Relaxed structures from a DFT study of anatase TiO2 with 1 B for Ti and 1 Ta for Ti in 8 formula units; lowest arrangement found, stress-free

They can include metastable forms, forms that only their symmetry keeps from distorting, and reference structures, such as a clean host or a free molecule. Many lattices were held, and may come from another functional. Learned potentials proposed many of the starting structures, and made any amorphous part.

A crystal, started in the anatase structure (1 B, 16 O, 1 Ta and 6 Ti atoms), loosely relaxed in PBEsol with the lattice free:
24
Lattice="3.8177 3.8209 -0.0657 3.7861 -3.7893 0.0478 0.022 0.1409 -9.5352" pbc="T T T"
Ti 3.707 0.085 -9.503
Ti 3.823 -3.6 -9.433
O 3.708 2.048 -9.169
O 3.91 -1.745 -9.111
O 0.15 0.184 -7.545
O 3.653 0.154 -7.527
Ti 3.877 2.009 -7.293
Ti 3.808 -1.772 -6.974
O 5.673 1.978 -6.875
O 5.748 -1.374 -6.574
B 6.284 -1.039 -5.328
O 3.75 2.181 -5.251
O 3.674 -1.908 -5.188
Ti 1.898 -1.738 -4.755
O 5.764 -0.113 -4.459
O 1.965 -0.012 -4.318
O 5.569 1.853 -2.904
Ti 1.871 0.045 -2.482
O 1.928 1.861 -2.517
Ta 5.675 -0.059 -2.382
O 3.748 -0.085 -1.966
O 7.592 0.063 -1.991
O 1.866 -0.133 -0.363
O 5.683 0.118 -0.39

A crystal, started in the anatase structure (1 B, 16 O, 1 Ta and 6 Ti atoms), loosely relaxed in PBEsol with the lattice free:
24
Lattice="3.7667 3.7941 0.0359 3.7977 -3.8252 0.0522 -0.1093 0.0201 -9.5575" pbc="T T T"
Ti 3.712 0.089 -9.497
Ti 7.413 0.01 -9.213
O 3.718 1.874 -9.141
O 3.27 -1.844 -8.867
B 2.913 -1.315 -7.624
O 3.474 -0.048 -7.506
O 3.739 3.691 -7.499
Ti 3.589 1.912 -7.022
O 1.99 -1.843 -6.767
O 5.621 -1.84 -6.614
O 3.779 1.804 -5.166
Ti 1.971 -1.943 -4.775
Ti 5.58 -1.912 -4.798
O 3.742 -1.906 -4.729
O 1.816 -0.016 -4.328
O 5.67 -0.037 -4.251
O 1.993 1.9 -2.712
O 5.483 1.863 -2.669
Ti 5.664 -0.07 -2.328
Ta 1.801 -0.013 -2.343
O 3.714 -3.679 -1.893
O 3.74 -0.15 -1.877
O 5.628 -0.167 -0.254
O 1.79 0.144 -0.321

A crystal, started in the anatase structure (1 B, 16 O, 1 Ta and 6 Ti atoms), relaxed in PBEsol with the lattice free:
24
Lattice="3.7705 3.7764 0.0533 3.8103 -3.8161 -0.0599 0.008 -0.1403 -9.5339" pbc="T T T"
Ti 3.789 -3.825 -9.52
Ti 3.795 -0.14 -9.459
O 3.938 -2.01 -9.121
O 3.682 1.792 -9.071
O 3.956 -0.154 -7.521
O 7.426 -0.131 -7.497
Ti 3.84 1.826 -7.186
Ti 3.825 -1.987 -6.998
O 1.872 -1.883 -6.826
O 1.941 1.41 -6.52
B 2.474 1.066 -5.265
O 3.694 -1.829 -5.208
O 3.721 1.652 -5.145
Ti 1.923 -1.932 -4.785
O 1.949 0.133 -4.412
O 5.766 0.055 -4.346
O 1.788 -1.802 -2.843
Ta 5.687 -0.067 -2.455
O 1.957 1.883 -2.447
Ti 1.897 0.062 -2.329
O 3.808 -3.695 -1.987
O 3.785 -0.065 -1.947
O 5.68 0.166 -0.357
O 1.897 -0.06 -0.349

A crystal, started in the anatase structure (1 B, 16 O, 1 Ta and 6 Ti atoms), relaxed in r2SCAN+rVV10 with the lattice free:
24
Lattice="3.767 3.7755 0.0503 3.8086 -3.817 -0.0518 0.0018 -0.127 -9.4883" pbc="T T T"
Ti 3.783 -3.801 -9.471
Ti 3.796 -0.124 -9.413
O 3.955 -1.994 -9.066
O 3.664 1.809 -9.034
O 3.96 -0.133 -7.476
O 7.392 -0.113 -7.447
Ti 3.823 1.85 -7.148
Ti 3.824 -1.966 -6.949
O 1.86 -1.844 -6.789
O 1.928 1.416 -6.491
O 3.682 -1.815 -5.157
B 2.451 1.069 -5.236
O 3.695 1.649 -5.108
Ti 1.904 -1.93 -4.758
O 1.917 0.137 -4.399
O 5.753 0.046 -4.342
O 5.533 1.964 -2.773
Ta 5.689 -0.088 -2.455
O 2.03 1.875 -2.425
Ti 1.898 0.052 -2.319
O 3.814 -3.655 -1.983
O 3.792 -0.118 -1.949
O 5.68 0.183 -0.359
O 1.9 -0.073 -0.341

A crystal, started in the anatase structure (1 B, 16 O, 1 Ta and 6 Ti atoms), relaxed in LDA with the lattice free:
24
Lattice="3.7347 3.7453 0.0471 3.7737 -3.7843 -0.0519 0.006 -0.1228 -9.437" pbc="T T T"
Ti 3.758 -3.777 -9.416
Ti 3.766 -0.12 -9.363
O 3.92 -1.972 -9.008
O 3.641 1.799 -8.991
O 3.915 -0.123 -7.435
O 7.333 -0.108 -7.411
Ti 3.787 1.83 -7.113
Ti 3.785 -1.951 -6.926
O 1.848 -1.837 -6.751
O 1.911 1.408 -6.457
B 2.434 1.069 -5.206
O 3.661 -1.797 -5.137
O 3.675 1.649 -5.087
Ti 1.897 -1.908 -4.739
O 1.914 0.134 -4.366
O 5.705 0.05 -4.325
O 5.482 1.952 -2.764
Ta 5.637 -0.072 -2.442
O 2.003 1.859 -2.431
Ti 1.88 0.052 -2.309
O 3.781 -3.628 -1.963
O 3.753 -0.113 -1.928
O 5.629 0.179 -0.355
O 1.881 -0.065 -0.337
